Relaxed structures: I4/mmm TiAl3(112) on P4/mbm Hf3Ge2(110)

4 cells of TiAl3(112) on 3 of Hf3Ge2(110), with [11-1] along [1-10]; the film is strained by +2.4% and −0.8% in the plane and +0.1% along its normal. The learned potential PET-MAD placed the film on the substrate, for up to three pairs of terminations. DFT then relaxed up to 6 Å on each side of the interface, with the rest of the substrate held and the rest of the film rigid, and the same atoms of each slab alone.

The interface (72 Al, 36 Ge, 54 Hf and 24 Ti atoms), relaxed in r2SCAN+rVV10:
186
Lattice="0 10.0244 0 -11.0524 0 0 0 0 40.32" pbc="T T F"
Ge -7.373 6.229 6.749
Ge -3.689 6.229 6.749
Ge -0.005 6.229 6.749
Ge -7.372 8.806 6.75
Ge -3.688 8.806 6.75
Ge -0.004 8.806 6.75
Hf -9.216 0.672 7.007
Hf -5.532 0.672 7.007
Hf -1.848 0.672 7.007
Hf -9.215 4.337 7.005
Hf -5.531 4.337 7.005
Hf -1.846 4.337 7.005
Ge -7.372 2.505 7.934
Ge -3.687 2.505 7.934
Ge -0.003 2.505 7.934
Hf -9.213 7.516 8.386
Hf -5.529 7.516 8.386
Hf -1.845 7.516 8.386
Hf -7.37 0.011 9.322
Hf -3.686 0.011 9.322
Hf -0.002 0.011 9.322
Hf -7.372 5.001 9.323
Hf -3.688 5.001 9.323
Hf -0.004 5.001 9.323
Hf -9.212 2.508 10.064
Hf -5.528 2.508 10.064
Hf -1.844 2.508 10.064
Ge -7.368 7.518 10.467
Ge -3.684 7.518 10.467
Ge 0 7.518 10.467
Ge -7.368 1.198 11.806
Ge -3.684 1.198 11.806
Ge 0 1.198 11.806
Ge -7.368 3.815 11.806
Ge -3.684 3.815 11.806
Ge 0 3.815 11.806
Hf -9.21 5.814 11.806
Hf -5.526 5.814 11.806
Hf -1.842 5.814 11.806
Hf -9.21 9.222 11.806
Hf -5.526 9.222 11.806
Hf -1.842 9.222 11.806
Ge -7.368 7.518 13.114
Ge -3.684 7.518 13.114
Ge 0 7.518 13.114
Hf -9.21 2.506 13.51
Hf -5.526 2.506 13.51
Hf -1.842 2.506 13.51
Hf -7.368 0 14.312
Hf -3.684 0 14.312
Hf 0 0 14.312
Hf -7.368 5.012 14.312
Hf -3.684 5.012 14.312
Hf 0 5.012 14.312
Hf -9.21 7.518 15.114
Hf -5.526 7.518 15.114
Hf -1.842 7.518 15.114
Ge -7.372 2.5 15.495
Ge -3.682 2.512 15.509
Ge -0.009 2.502 15.511
Hf -9.224 0.78 16.823
Hf -5.518 0.779 16.813
Hf -9.213 4.213 16.81
Hf -5.544 4.244 16.82
Ge -7.391 6.183 16.824
Ge -3.655 6.184 16.842
Ge -7.366 8.857 16.789
Hf -1.86 0.817 16.859
Hf -1.839 4.212 16.86
Ge -0.005 6.193 16.854
Ge -3.658 8.841 16.855
Ge -0.033 8.857 16.858
Ge -7.359 2.515 18.03
Ge -11.019 2.506 18.089
Ge -3.782 2.516 18.072
Hf -5.539 7.504 18.356
Hf -9.196 7.567 18.391
Hf -1.817 7.515 18.548
Hf -7.262 10.013 19.348
Hf -3.715 0.069 19.498
Hf -10.902 4.971 19.503
Hf -7.488 4.952 19.517
Hf -3.792 4.984 19.527
Hf -0.132 0.049 19.57
Hf -1.901 2.627 19.848
Hf -9.134 2.337 19.949
Hf -5.641 2.487 20.035
Ge -7.316 7.535 20.283
Ge -3.818 7.549 20.34
Ge -10.853 7.524 20.416
Al -1.752 6.135 21.785
Ti -8.759 8.723 22.044
Al -5.825 8.896 21.973
Al -7.363 1.238 22.072
Al -0.297 3.622 22.081
Al -4.394 1.165 22.2
Al -1.74 1.18 22.205
Ti -3.143 3.655 22.204
Al -5.889 4.09 22.219
Al -10.051 1.228 22.274
Ti -8.603 3.718 22.259
Al -10.009 6.088 22.276
Al -7.363 6.245 22.336
Al -4.392 6.244 22.348
Ti -3.057 8.728 22.343
Al -0.4 8.934 22.39
Ti -5.889 2.281 24.355
Al -1.722 4.773 24.391
Ti -5.872 7.294 24.416
Al -7.264 9.792 24.394
Al -8.638 2.248 24.506
Al -3.127 2.252 24.5
Ti -0.356 2.265 24.5
Al -10.066 4.745 24.513
Al -4.492 4.742 24.53
Al -7.279 4.766 24.538
Al -8.674 7.323 24.48
Al -3.116 7.272 24.535
Ti -0.395 7.261 24.47
Al -10.024 9.786 24.515
Al -4.537 9.793 24.491
Al -1.769 9.808 24.551
Ti -8.652 0.813 26.764
Al -5.892 0.815 26.763
Ti -3.126 0.813 26.764
Al -0.366 0.815 26.763
Al -10.03 3.319 26.766
Al -7.269 3.321 26.767
Al -4.503 3.319 26.766
Al -1.743 3.321 26.767
Ti -8.652 5.825 26.764
Al -5.892 5.827 26.763
Ti -3.126 5.825 26.764
Al -0.366 5.827 26.763
Al -10.03 8.331 26.766
Al -7.269 8.333 26.767
Al -4.503 8.331 26.766
Al -1.743 8.333 26.767
Al -10.033 1.893 29.05
Al -7.267 1.891 29.048
Al -4.506 1.893 29.05
Al -1.74 1.891 29.048
Al -8.655 4.399 29.046
Ti -5.889 4.397 29.047
Al -3.129 4.399 29.046
Ti -0.363 4.397 29.047
Al -10.033 6.905 29.05
Al -7.267 6.903 29.048
Al -4.506 6.905 29.05
Al -1.74 6.903 29.048
Al -8.655 9.412 29.046
Ti -5.889 9.409 29.047
Al -3.129 9.412 29.046
Ti -0.363 9.409 29.047
Al -10.029 0.444 31.33
Al -7.269 0.444 31.328
Al -4.503 0.444 31.33
Al -1.742 0.444 31.328
Ti -8.648 2.943 31.348
Ti -3.122 2.943 31.348
Al -5.886 2.959 31.289
Al -0.36 2.959 31.289
Al -10.029 5.456 31.33
Al -7.269 5.456 31.328
Al -4.503 5.456 31.33
Al -1.742 5.456 31.328
Ti -8.648 7.955 31.348
Al -5.886 7.971 31.289
Ti -3.122 7.955 31.348
Al -0.36 7.971 31.289
Al -8.645 1.339 33.648
Al -3.119 1.339 33.648
Ti -5.886 1.522 33.553
Ti -0.359 1.522 33.553
Al -10.07 3.961 33.593
Al -7.226 3.962 33.59
Al -4.544 3.961 33.593
Al -1.7 3.962 33.59
Al -8.645 6.351 33.648
Al -3.119 6.351 33.648
Ti -5.886 6.534 33.553
Ti -0.359 6.534 33.553
Al -10.07 8.973 33.593
Al -7.226 8.975 33.59
Al -4.544 8.973 33.593
Al -1.7 8.975 33.59

The strained slab of I4/mmm TiAl3(112) alone (72 Al and 24 Ti atoms), relaxed in r2SCAN+rVV10:
96
Lattice="0 10.0244 0 -11.0524 0 0 0 0 25.6" pbc="T T F"
Al -5.908 3.858 7.007
Al -0.381 3.857 7.006
Al -5.908 8.87 7.006
Al -0.381 8.871 7.007
Al -9.999 1.228 7.099
Al -7.343 1.227 7.099
Al -4.473 1.228 7.099
Al -1.817 1.228 7.098
Al -9.999 6.24 7.099
Al -7.343 6.239 7.098
Al -4.473 6.24 7.099
Al -1.817 6.239 7.099
Ti -8.671 3.688 7.166
Ti -3.145 3.688 7.166
Ti -8.671 8.7 7.166
Ti -3.145 8.7 7.166
Ti -5.908 2.272 9.331
Ti -0.382 2.272 9.331
Ti -5.908 7.285 9.331
Ti -0.382 7.285 9.331
Al -8.671 2.248 9.407
Al -3.145 2.248 9.408
Al -10.051 4.77 9.367
Al -7.292 4.77 9.367
Al -4.525 4.771 9.367
Al -1.766 4.77 9.367
Al -8.671 7.26 9.408
Al -3.145 7.26 9.408
Al -10.051 9.783 9.367
Al -7.292 9.783 9.367
Al -4.525 9.783 9.367
Al -1.766 9.783 9.367
Ti -8.672 0.817 11.659
Al -5.912 0.819 11.658
Ti -3.146 0.817 11.659
Al -0.386 0.819 11.658
Al -10.049 3.323 11.661
Al -7.289 3.325 11.662
Al -4.523 3.323 11.661
Al -1.763 3.325 11.662
Ti -8.672 5.829 11.659
Al -5.912 5.832 11.658
Ti -3.146 5.829 11.659
Al -0.386 5.832 11.658
Al -10.049 8.335 11.661
Al -7.289 8.337 11.662
Al -4.523 8.335 11.661
Al -1.763 8.337 11.662
Al -10.052 1.897 13.945
Al -7.286 1.895 13.943
Al -4.526 1.897 13.945
Al -1.76 1.895 13.943
Al -8.675 4.403 13.941
Ti -5.909 4.401 13.942
Al -3.149 4.403 13.941
Ti -0.383 4.401 13.942
Al -10.052 6.909 13.945
Al -7.286 6.907 13.943
Al -4.526 6.909 13.945
Al -1.76 6.907 13.943
Al -8.675 9.415 13.941
Ti -5.909 9.413 13.942
Al -3.149 9.415 13.941
Ti -0.383 9.413 13.942
Al -10.049 0.448 16.225
Al -7.288 0.448 16.223
Al -4.523 0.448 16.225
Al -1.762 0.448 16.223
Ti -8.668 2.947 16.243
Ti -3.142 2.947 16.243
Al -5.906 2.963 16.184
Al -0.38 2.963 16.184
Al -10.049 5.46 16.225
Al -7.288 5.46 16.223
Al -4.523 5.46 16.225
Al -1.762 5.46 16.223
Ti -8.668 7.959 16.243
Al -5.906 7.976 16.184
Ti -3.142 7.959 16.243
Al -0.38 7.976 16.184
Ti -5.905 1.526 18.448
Ti -0.379 1.526 18.448
Ti -5.905 6.538 18.448
Ti -0.379 6.538 18.448
Al -8.665 1.343 18.543
Al -3.139 1.343 18.543
Al -10.09 3.965 18.488
Al -7.246 3.966 18.485
Al -4.564 3.965 18.488
Al -1.719 3.966 18.485
Al -8.665 6.355 18.543
Al -3.139 6.355 18.543
Al -10.09 8.977 18.488
Al -7.246 8.979 18.485
Al -4.564 8.977 18.488
Al -1.719 8.979 18.485

The interface (72 Al, 36 Ge, 54 Hf and 24 Ti atoms), relaxed in r2SCAN+rVV10:
186
Lattice="0 10.0244 0 -11.0524 0 0 0 0 40.96" pbc="T T F"
Ge -7.372 7.519 6.809
Ge -3.688 7.519 6.809
Ge -0.004 7.519 6.809
Hf -9.214 2.506 7.304
Hf -5.53 2.506 7.304
Hf -1.846 2.506 7.304
Hf -11.05 5.011 7.914
Hf -7.366 5.011 7.914
Hf -3.682 5.011 7.914
Hf -7.372 10.022 7.912
Hf -3.688 10.022 7.912
Hf -0.004 10.022 7.912
Hf -9.211 7.52 8.85
Hf -5.527 7.52 8.85
Hf -1.843 7.52 8.85
Ge -7.37 2.506 9.209
Ge -3.686 2.506 9.209
Ge -0.002 2.506 9.209
Hf -9.21 0.803 10.492
Hf -5.526 0.803 10.492
Hf -1.842 0.803 10.492
Hf -9.211 4.212 10.495
Hf -5.527 4.212 10.495
Hf -1.843 4.212 10.495
Ge -7.369 6.189 10.498
Ge -3.685 6.189 10.498
Ge -0.001 6.189 10.498
Ge -7.368 8.848 10.498
Ge -3.683 8.848 10.498
Ge 0.001 8.848 10.498
Ge -7.368 2.506 11.801
Ge -3.684 2.506 11.801
Ge 0 2.506 11.801
Hf -9.21 7.518 12.197
Hf -5.526 7.518 12.197
Hf -1.842 7.518 12.197
Hf -7.368 0 13
Hf -3.684 0 13
Hf 0 0 13
Hf -7.368 5.012 13
Hf -3.684 5.012 13
Hf 0 5.012 13
Hf -9.21 2.506 13.802
Hf -5.526 2.506 13.802
Hf -1.842 2.506 13.802
Ge -7.368 7.518 14.197
Ge -3.684 7.518 14.197
Ge 0 7.518 14.197
Ge -7.368 1.198 15.506
Ge -3.684 1.198 15.506
Ge 0 1.198 15.506
Ge -7.368 3.815 15.506
Ge -3.684 3.815 15.506
Ge 0 3.815 15.506
Hf -9.21 5.814 15.506
Hf -5.526 5.814 15.506
Hf -1.842 5.814 15.506
Hf -9.21 9.222 15.506
Hf -5.526 9.222 15.506
Hf -1.842 9.222 15.506
Ge -11.015 7.521 16.816
Ge -3.722 7.521 16.793
Ge -7.384 7.521 16.852
Hf -9.23 2.507 17.224
Hf -5.542 2.509 17.206
Hf -1.836 2.509 17.199
Hf -3.656 -0.001 17.987
Hf -0.053 0 18.007
Hf -7.377 5.026 18.049
Hf -3.696 5.017 17.977
Hf -0.016 5.017 18.002
Hf -7.382 10.012 18.047
Hf -1.867 7.489 18.741
Hf -9.218 7.521 18.933
Hf -5.519 7.538 18.875
Ge -3.705 2.511 19.202
Ge -7.384 2.488 19.282
Ge -0.017 2.519 19.293
Hf -9.341 0.751 20.387
Hf -5.428 0.8 20.394
Hf -1.902 0.903 20.435
Hf -1.913 4.139 20.376
Hf -9.267 4.247 20.428
Hf -5.483 4.189 20.427
Ge -3.653 6.22 20.451
Ge -0.117 6.202 20.47
Ge -3.611 8.801 20.458
Ge -0.132 8.803 20.454
Ge -7.3 6.21 20.585
Ge -7.308 8.881 20.617
Al -7.541 2.481 22.26
Ti -5.037 7.479 22.469
Al -2.089 7.558 22.544
Ti -10.343 2.465 22.643
Al -3.555 0.032 22.736
Ti -4.815 2.462 22.749
Al -3.537 4.999 22.732
Ti -10.31 7.484 22.68
Al -2.051 2.616 22.786
Al -0.582 5.014 22.761
Al -0.538 10.019 22.77
Al -6.247 0.055 22.937
Al -6.303 5.013 22.948
Al -8.961 0.036 23.008
Al -8.963 5.029 23.032
Al -7.663 7.573 22.973
Ti -2.086 1.013 24.987
Ti -7.596 1.065 25.049
Al -3.469 3.559 25.049
Al -0.69 3.551 25.05
Al -4.838 6.104 25.027
Ti -2.086 6.056 24.961
Al -3.47 8.553 24.984
Al -0.713 8.554 25.013
Al -10.377 1.087 25.086
Al -4.835 1.078 25.097
Al -8.972 3.507 25.098
Al -6.245 3.517 25.084
Ti -7.611 6.029 25.107
Al -10.395 6.092 25.08
Al -9.014 8.56 25.135
Al -6.233 8.56 25.098
Al -8.994 2.093 27.337
Al -6.228 2.092 27.335
Al -3.468 2.093 27.337
Al -0.702 2.092 27.335
Ti -10.377 4.598 27.334
Al -7.617 4.6 27.333
Ti -4.851 4.598 27.334
Al -2.091 4.6 27.333
Al -8.994 7.106 27.337
Al -6.228 7.104 27.335
Al -3.468 7.106 27.337
Al -0.702 7.104 27.335
Ti -10.377 9.61 27.334
Al -7.617 9.612 27.333
Ti -4.851 9.61 27.334
Al -2.091 9.612 27.333
Al -8.992 0.664 29.618
Al -6.231 0.665 29.619
Al -3.465 0.664 29.618
Al -0.705 0.665 29.619
Al -10.38 3.172 29.616
Ti -7.614 3.17 29.617
Al -4.854 3.172 29.616
Ti -2.088 3.17 29.617
Al -8.992 5.676 29.618
Al -6.231 5.677 29.619
Al -3.465 5.676 29.618
Al -0.705 5.677 29.619
Al -10.38 8.184 29.616
Ti -7.614 8.182 29.617
Al -4.854 8.184 29.616
Ti -2.088 8.182 29.617
Ti -10.373 1.715 31.918
Al -7.611 1.732 31.858
Ti -4.847 1.715 31.918
Al -2.085 1.732 31.858
Al -8.994 4.229 31.898
Al -6.228 4.229 31.899
Al -3.467 4.229 31.898
Al -0.702 4.229 31.899
Ti -10.373 6.728 31.918
Al -7.611 6.744 31.858
Ti -4.847 6.728 31.918
Al -2.085 6.744 31.858
Al -8.994 9.241 31.898
Al -6.228 9.241 31.899
Al -3.467 9.241 31.898
Al -0.702 9.241 31.899
Ti -7.611 0.294 34.123
Ti -2.084 0.294 34.123
Ti -7.611 5.306 34.123
Ti -2.084 5.306 34.123
Al -10.37 0.112 34.217
Al -4.844 0.112 34.217
Al -8.951 2.735 34.16
Al -6.269 2.733 34.163
Al -3.425 2.735 34.16
Al -0.743 2.733 34.163
Al -10.37 5.124 34.217
Al -4.844 5.124 34.217
Al -8.951 7.747 34.16
Al -6.269 7.746 34.163
Al -3.425 7.747 34.16
Al -0.743 7.746 34.163

The interface (72 Al, 36 Ge, 54 Hf and 24 Ti atoms), relaxed in r2SCAN+rVV10:
186
Lattice="0 10.0244 0 -11.0524 0 0 0 0 43.2" pbc="T T F"
Ge -7.372 6.208 7.613
Ge -3.688 6.208 7.613
Ge -0.004 6.208 7.613
Hf -9.215 4.265 7.781
Hf -5.531 4.265 7.781
Hf -1.847 4.265 7.781
Ge -7.372 2.518 8.759
Ge -3.688 2.518 8.759
Ge -0.004 2.518 8.759
Hf -9.214 7.418 9.208
Hf -5.53 7.418 9.208
Hf -1.846 7.418 9.208
Hf -7.371 0.011 9.92
Hf -3.687 0.011 9.92
Hf -0.003 0.011 9.92
Hf -7.372 5.006 10.111
Hf -3.688 5.006 10.111
Hf -0.004 5.006 10.111
Hf -9.212 2.497 10.808
Hf -5.528 2.497 10.808
Hf -1.844 2.497 10.808
Ge -7.37 7.544 11.195
Ge -3.686 7.544 11.195
Ge -0.002 7.544 11.195
Ge -7.369 1.187 12.501
Ge -3.685 1.187 12.501
Ge -0.001 1.187 12.501
Ge -7.367 3.802 12.542
Ge -3.683 3.802 12.542
Ge 0.001 3.802 12.542
Hf -9.211 9.232 12.497
Hf -5.527 9.232 12.497
Hf -1.843 9.232 12.497
Hf -9.21 5.837 12.551
Hf -5.526 5.837 12.551
Hf -1.842 5.837 12.551
Ge -7.368 7.518 13.825
Ge -3.684 7.518 13.825
Ge 0 7.518 13.825
Hf -9.21 2.506 14.221
Hf -5.526 2.506 14.221
Hf -1.842 2.506 14.221
Hf -7.368 0 15.023
Hf -3.684 0 15.023
Hf 0 0 15.023
Hf -7.368 5.012 15.023
Hf -3.684 5.012 15.023
Hf 0 5.012 15.023
Hf -9.21 7.518 15.825
Hf -5.526 7.518 15.825
Hf -1.842 7.518 15.825
Ge -7.368 2.506 16.22
Ge -3.684 2.506 16.22
Ge 0 2.506 16.22
Hf -9.221 0.793 17.55
Hf -1.832 0.792 17.55
Hf -9.207 4.202 17.535
Hf -5.527 4.171 17.524
Hf -1.846 4.202 17.535
Ge -7.348 6.231 17.494
Ge -3.705 6.231 17.494
Ge 0 6.193 17.519
Ge 0 8.829 17.548
Hf -5.527 0.811 17.584
Ge -7.363 8.856 17.554
Ge -3.691 8.856 17.553
Ge -7.411 2.482 18.893
Ge -3.642 2.482 18.894
Ge -0.001 2.469 18.882
Hf -9.196 7.492 19.164
Hf -1.857 7.492 19.164
Hf -5.527 7.55 19.274
Hf -7.307 5.037 19.913
Hf -3.747 5.037 19.913
Hf -0.001 4.978 20.014
Hf -7.503 0.02 20.149
Hf -3.552 0.02 20.149
Hf 0 0.005 20.139
Hf -5.527 2.38 20.858
Hf -9.277 2.465 20.984
Hf -1.777 2.465 20.985
Ge -0.001 7.508 21.149
Ge -7.437 7.664 21.333
Ge -3.618 7.664 21.333
Hf -9.115 5.803 22.169
Hf -1.939 5.804 22.17
Hf -5.527 5.993 22.16
Ge -7.271 3.819 22.297
Ge -3.784 3.82 22.297
Ge -0.001 3.87 22.715
Al -9.31 0.043 22.755
Al -1.747 0.042 22.755
Al -0.003 7.868 23.742
Al -6.941 0.308 24.12
Al -4.119 0.308 24.119
Al -0.004 1.699 24.119
Al -5.529 2.752 24.147
Ti -8.232 7.793 24.142
Ti -2.826 7.794 24.143
Ti -8.471 2.783 24.251
Ti -2.588 2.782 24.252
Al -5.529 7.776 24.3
Al -7.05 5.289 24.421
Al -4.007 5.29 24.421
Al -9.726 5.283 24.669
Al -1.332 5.283 24.669
Ti -0.004 9.319 26.353
Al -6.902 1.738 26.48
Al -4.158 1.738 26.481
Ti -5.529 4.25 26.522
Al -8.287 9.307 26.464
Ti -5.53 9.283 26.503
Al -2.773 9.308 26.463
Al -9.678 1.734 26.562
Al -1.382 1.735 26.562
Al -8.287 4.15 26.625
Al -2.772 4.15 26.625
Ti -0.003 4.227 26.646
Al -6.918 6.776 26.581
Al -4.144 6.775 26.581
Al -9.682 6.862 26.628
Al -1.381 6.863 26.628
Ti -8.293 0.697 28.834
Al -5.534 0.695 28.832
Ti -2.767 0.697 28.834
Al -0.007 0.695 28.832
Al -9.671 3.203 28.835
Al -6.911 3.201 28.836
Al -4.145 3.203 28.835
Al -1.385 3.201 28.836
Ti -8.293 5.709 28.834
Al -5.534 5.707 28.832
Ti -2.767 5.709 28.834
Al -0.007 5.707 28.832
Al -9.671 8.215 28.835
Al -6.911 8.214 28.836
Al -4.145 8.215 28.835
Al -1.385 8.214 28.836
Al -8.297 2.123 31.115
Ti -5.53 2.125 31.116
Al -2.77 2.123 31.115
Ti -0.004 2.125 31.116
Al -9.674 4.63 31.119
Al -6.908 4.631 31.117
Al -4.148 4.63 31.119
Al -1.382 4.631 31.117
Al -8.297 7.135 31.115
Ti -5.53 7.137 31.116
Al -2.77 7.135 31.115
Ti -0.004 7.137 31.116
Al -9.674 9.642 31.119
Al -6.908 9.643 31.117
Al -4.148 9.642 31.119
Al -1.382 9.643 31.117
Al -9.67 1.066 33.399
Al -6.91 1.066 33.397
Al -4.144 1.066 33.399
Al -1.384 1.066 33.397
Ti -8.29 3.579 33.417
Al -5.527 3.563 33.358
Ti -2.763 3.579 33.417
Al -0.001 3.563 33.358
Al -9.67 6.079 33.399
Al -6.91 6.078 33.397
Al -4.144 6.079 33.399
Al -1.384 6.078 33.397
Ti -8.29 8.592 33.417
Al -5.527 8.575 33.358
Ti -2.763 8.592 33.417
Al -0.001 8.575 33.358
Ti -5.527 5.001 35.623
Ti -0.001 5.001 35.623
Ti -5.527 10.013 35.623
Ti -0.001 10.013 35.623
Al -8.287 0.171 35.717
Al -2.761 0.171 35.717
Al -9.712 2.561 35.662
Al -6.867 2.56 35.659
Al -4.185 2.561 35.662
Al -1.341 2.56 35.659
Al -8.287 5.183 35.717
Al -2.761 5.183 35.717
Al -9.712 7.574 35.662
Al -6.867 7.572 35.659
Al -4.185 7.574 35.662
Al -1.341 7.572 35.659
